Relaxed surfaces of OC5Hf6 (C2/m)

Miller indices refer to the conventional cell with roughly a = 5.7 Å, b = 9.8 Å, c = 5.7 Å, beta = 109.5°. A slab's termination, or an adsorbate's site, needn't be the most stable one. Unless it was free, the lattice is the bulk crystal's, which may come from another functional.

A (131) slab (20 C, 24 Hf and 4 O atoms), relaxed in RPBE:
48
Lattice="7.3817 0 0 2.9607 8.8738 0 0 0 22.1093" pbc="T T F"
C 1.851 1.857 7.543
C 4.793 3.327 7.543
C 3.328 6.269 7.549
C 6.292 7.762 7.538
C 6.258 0.375 7.556
O 7.748 4.805 7.567
Hf 4.049 1.104 7.658
Hf 6.978 2.526 7.667
Hf 2.633 4.037 7.67
Hf 5.492 5.566 7.654
Hf 8.512 7.092 7.666
Hf 4.079 8.508 7.652
O 4.052 1.111 9.815
Hf 6.339 0.339 9.928
Hf 1.783 1.87 9.904
C 6.998 2.581 9.861
Hf 4.828 3.401 9.921
C 2.589 4.055 9.866
Hf 7.765 4.811 9.944
C 5.538 5.547 9.869
Hf 3.316 6.284 9.865
C 8.496 7.035 9.865
Hf 6.245 7.695 9.907
C 4.077 8.507 9.88
C 6.271 0.359 12.244
Hf 4.07 1.11 12.244
C 1.848 1.847 12.24
Hf 7.002 2.583 12.166
C 4.797 3.339 12.243
Hf 2.557 3.993 12.189
C 7.769 4.813 12.249
Hf 5.603 5.524 12.205
Hf 8.428 7.055 12.181
C 6.269 7.761 12.23
Hf 4.101 8.573 12.202
O 3.334 6.283 12.294
Hf 6.255 0.302 14.443
Hf 4.752 3.357 14.44
Hf 7.789 4.869 14.443
Hf 1.893 1.828 14.455
O 7.019 2.589 14.542
Hf 3.337 6.29 14.451
Hf 6.267 7.76 14.457
C 4.058 1.125 14.56
C 2.592 4.067 14.566
C 5.535 5.538 14.566
C 8.51 7.019 14.553
C 4.055 8.506 14.572

A (131) slab with C added as an adsorbate (21 C, 24 Hf and 4 O atoms), relaxed in RPBE with the first 24 atoms held:
49
Lattice="7.3817 0 0 2.9607 8.8738 0 0 0 22.1093" pbc="T T F"
C 6.258 0.375 6.306
C 1.851 1.857 6.293
C 4.793 3.327 6.293
O 7.748 4.805 6.317
C 3.328 6.269 6.299
C 6.292 7.762 6.288
Hf 4.049 1.104 6.408
Hf 6.978 2.526 6.417
Hf 2.633 4.037 6.42
Hf 5.492 5.566 6.404
Hf 8.512 7.092 6.416
Hf 4.079 8.508 6.402
O 4.052 1.111 8.565
C 6.998 2.581 8.611
C 2.589 4.055 8.616
C 5.538 5.547 8.619
Hf 3.316 6.284 8.615
C 8.496 7.035 8.615
C 4.077 8.507 8.63
Hf 6.339 0.339 8.678
Hf 1.783 1.87 8.654
Hf 4.828 3.401 8.671
Hf 7.765 4.811 8.694
Hf 6.245 7.695 8.657
Hf 7.01 2.581 10.924
Hf 2.552 3.99 10.938
Hf 8.433 7.052 10.926
C 6.291 0.35 10.994
Hf 4.075 1.112 10.975
C 1.836 1.857 10.987
C 4.803 3.35 10.996
C 7.769 4.809 10.999
Hf 5.597 5.524 10.962
O 3.329 6.284 11.032
C 6.267 7.75 10.98
Hf 4.103 8.581 10.959
C 4.09 1.119 13.108
Hf 6.302 0.257 13.214
Hf 4.73 3.43 13.232
Hf 7.797 4.872 13.186
Hf 3.322 6.289 13.185
Hf 6.244 7.713 13.243
Hf 1.847 1.853 13.252
O 7.084 2.577 13.302
C 2.587 4.086 13.303
C 5.53 5.54 13.327
C 8.507 7.015 13.301
C 4.036 8.497 13.303
C 3.953 1.218 14.441

A (131) slab with C added as an adsorbate (21 C, 24 Hf and 4 O atoms), relaxed in RPBE with the first 24 atoms held:
49
Lattice="7.3817 0 0 2.9607 8.8738 0 0 0 22.1093" pbc="T T F"
C 6.258 0.375 6.306
C 1.851 1.857 6.293
C 4.793 3.327 6.293
O 7.748 4.805 6.317
C 3.328 6.269 6.299
C 6.292 7.762 6.288
Hf 4.049 1.104 6.408
Hf 6.978 2.526 6.417
Hf 2.633 4.037 6.42
Hf 5.492 5.566 6.404
Hf 8.512 7.092 6.416
Hf 4.079 8.508 6.402
O 4.052 1.111 8.565
C 6.998 2.581 8.611
C 2.589 4.055 8.616
C 5.538 5.547 8.619
Hf 3.316 6.284 8.615
C 8.496 7.035 8.615
C 4.077 8.507 8.63
Hf 6.339 0.339 8.678
Hf 1.783 1.87 8.654
Hf 4.828 3.401 8.671
Hf 7.765 4.811 8.694
Hf 6.245 7.695 8.657
Hf 6.995 2.581 10.932
Hf 8.437 7.055 10.928
C 6.273 0.361 10.992
Hf 4.075 1.106 10.999
C 1.845 1.835 10.985
C 4.814 3.325 10.984
Hf 2.558 3.987 10.954
C 7.756 4.816 10.995
Hf 5.597 5.524 10.966
O 3.352 6.303 11.031
C 6.279 7.763 10.966
Hf 4.108 8.571 10.957
C 2.565 4.061 13.119
Hf 6.249 0.292 13.188
Hf 4.808 3.323 13.235
Hf 7.735 4.911 13.215
Hf 3.37 6.341 13.247
Hf 6.292 7.757 13.194
C 4.066 1.105 13.303
Hf 1.924 1.758 13.258
O 6.951 2.609 13.301
C 5.554 5.542 13.303
C 8.518 7.02 13.307
C 4.062 8.497 13.339
C 2.649 3.954 14.456

A (10-1) slab (20 C, 24 Hf and 4 O atoms), relaxed in RPBE:
48
Lattice="6.6 0 0 0 9.9053 0 0 0 22.1636" pbc="T T F"
C 0.014 1.662 7.561
C 3.294 1.664 7.57
C 3.307 4.953 7.568
O 6.593 4.953 7.584
C 0.014 8.243 7.561
C 3.294 8.241 7.57
Hf 1.654 0 7.668
Hf 4.948 0 7.686
Hf 1.684 3.251 7.692
Hf 4.918 3.259 7.679
Hf 4.918 6.647 7.679
Hf 1.684 6.655 7.692
O 1.656 0 9.832
C 4.95 0 9.894
Hf 6.558 1.693 9.932
C 1.651 3.29 9.891
C 4.951 3.303 9.893
Hf 3.306 4.953 9.876
C 1.651 6.615 9.891
C 4.951 6.602 9.893
Hf 6.558 8.212 9.932
Hf 3.345 1.694 9.954
Hf 6.599 4.953 9.978
Hf 3.345 8.211 9.954
Hf 4.955 0 12.186
Hf 1.609 3.258 12.21
Hf 4.996 3.26 12.232
Hf 1.609 6.647 12.21
Hf 4.996 6.645 12.232
Hf 1.648 0 12.287
C 0.002 1.65 12.271
C 3.302 1.663 12.273
C 0.004 4.953 12.269
O 3.297 4.953 12.331
C 3.302 8.243 12.273
C 0.002 8.255 12.271
Hf 0.035 1.694 14.485
Hf 3.269 1.702 14.472
Hf 0.006 4.953 14.478
Hf 3.299 4.953 14.495
Hf 0.035 8.211 14.485
Hf 3.269 8.203 14.472
C 1.647 0 14.596
O 4.961 0 14.58
C 1.66 3.288 14.593
C 4.939 3.291 14.603
C 1.66 6.617 14.593
C 4.939 6.614 14.603

A (10-1) slab with C added as an adsorbate (21 C, 24 Hf and 4 O atoms), relaxed in RPBE with the first 24 atoms held:
49
Lattice="6.6 0 0 0 9.9053 0 0 0 22.1636" pbc="T T F"
C 0.014 1.662 6.311
C 3.294 1.664 6.32
C 3.307 4.953 6.318
O 6.593 4.953 6.334
C 0.014 8.243 6.311
C 3.294 8.241 6.32
Hf 1.654 0 6.418
Hf 4.948 0 6.436
Hf 1.684 3.251 6.442
Hf 4.918 3.259 6.429
Hf 4.918 6.647 6.429
Hf 1.684 6.655 6.442
O 1.656 0 8.582
C 4.95 0 8.644
C 1.651 3.29 8.641
C 4.951 3.303 8.643
Hf 3.306 4.953 8.626
C 1.651 6.615 8.641
C 4.951 6.602 8.643
Hf 3.345 1.694 8.704
Hf 6.558 1.693 8.682
Hf 6.599 4.953 8.728
Hf 3.345 8.211 8.704
Hf 6.558 8.212 8.682
Hf 1.657 0 11.015
Hf 4.961 0 10.953
C 0.003 1.656 11.017
C 3.309 1.676 11.025
Hf 1.605 3.258 10.954
Hf 5.002 3.256 10.978
C 0.001 4.953 11.015
Hf 1.605 6.647 10.954
Hf 5.002 6.649 10.978
C 0.003 8.249 11.017
C 3.309 8.229 11.025
O 3.302 4.953 11.067
C 1.654 0 13.188
Hf 3.304 1.767 13.233
Hf 0.004 4.953 13.22
Hf 3.285 4.953 13.231
Hf 3.304 8.138 13.233
O 4.902 0 13.309
Hf 0.011 1.757 13.27
C 1.66 3.303 13.334
C 1.66 6.602 13.334
Hf 0.011 8.148 13.27
C 4.938 3.291 13.357
C 4.938 6.615 13.357
C 1.379 0 14.494

A (10-1) slab with C added as an adsorbate (21 C, 24 Hf and 4 O atoms), relaxed in RPBE with the first 24 atoms held:
49
Lattice="6.6 0 0 0 9.9053 0 0 0 22.1636" pbc="T T F"
C 0.014 1.662 6.311
C 3.294 1.664 6.32
C 3.307 4.953 6.318
O 6.593 4.953 6.334
C 0.014 8.243 6.311
C 3.294 8.241 6.32
Hf 1.654 0 6.418
Hf 4.948 0 6.436
Hf 1.684 3.251 6.442
Hf 4.918 3.259 6.429
Hf 4.918 6.647 6.429
Hf 1.684 6.655 6.442
O 1.656 0 8.582
C 4.95 0 8.644
C 1.651 3.29 8.641
C 4.951 3.303 8.643
Hf 3.306 4.953 8.626
C 1.651 6.615 8.641
C 4.951 6.602 8.643
Hf 3.345 1.694 8.704
Hf 6.558 1.693 8.682
Hf 6.599 4.953 8.728
Hf 3.345 8.211 8.704
Hf 6.558 8.212 8.682
Hf 4.956 9.897 10.942
Hf 1.645 0.006 11.035
C 0.01 1.643 11.018
C 3.293 1.657 11.022
Hf 1.605 3.248 10.967
Hf 4.995 3.258 10.998
C 0.012 4.956 11.016
Hf 4.993 6.646 10.972
Hf 1.61 6.652 10.95
C 3.302 8.242 11.022
C 0 8.257 11.018
O 3.285 4.962 11.08
C 4.947 3.309 13.208
Hf 0.048 4.987 13.232
Hf 0.019 8.204 13.225
Hf 3.284 8.202 13.216
Hf 0.076 1.656 13.279
Hf 3.213 1.667 13.268
C 1.665 3.291 13.333
Hf 3.243 4.998 13.254
C 1.66 6.6 13.328
O 4.963 9.844 13.295
C 1.649 0.003 13.369
C 4.936 6.603 13.367
C 4.957 2.875 14.481
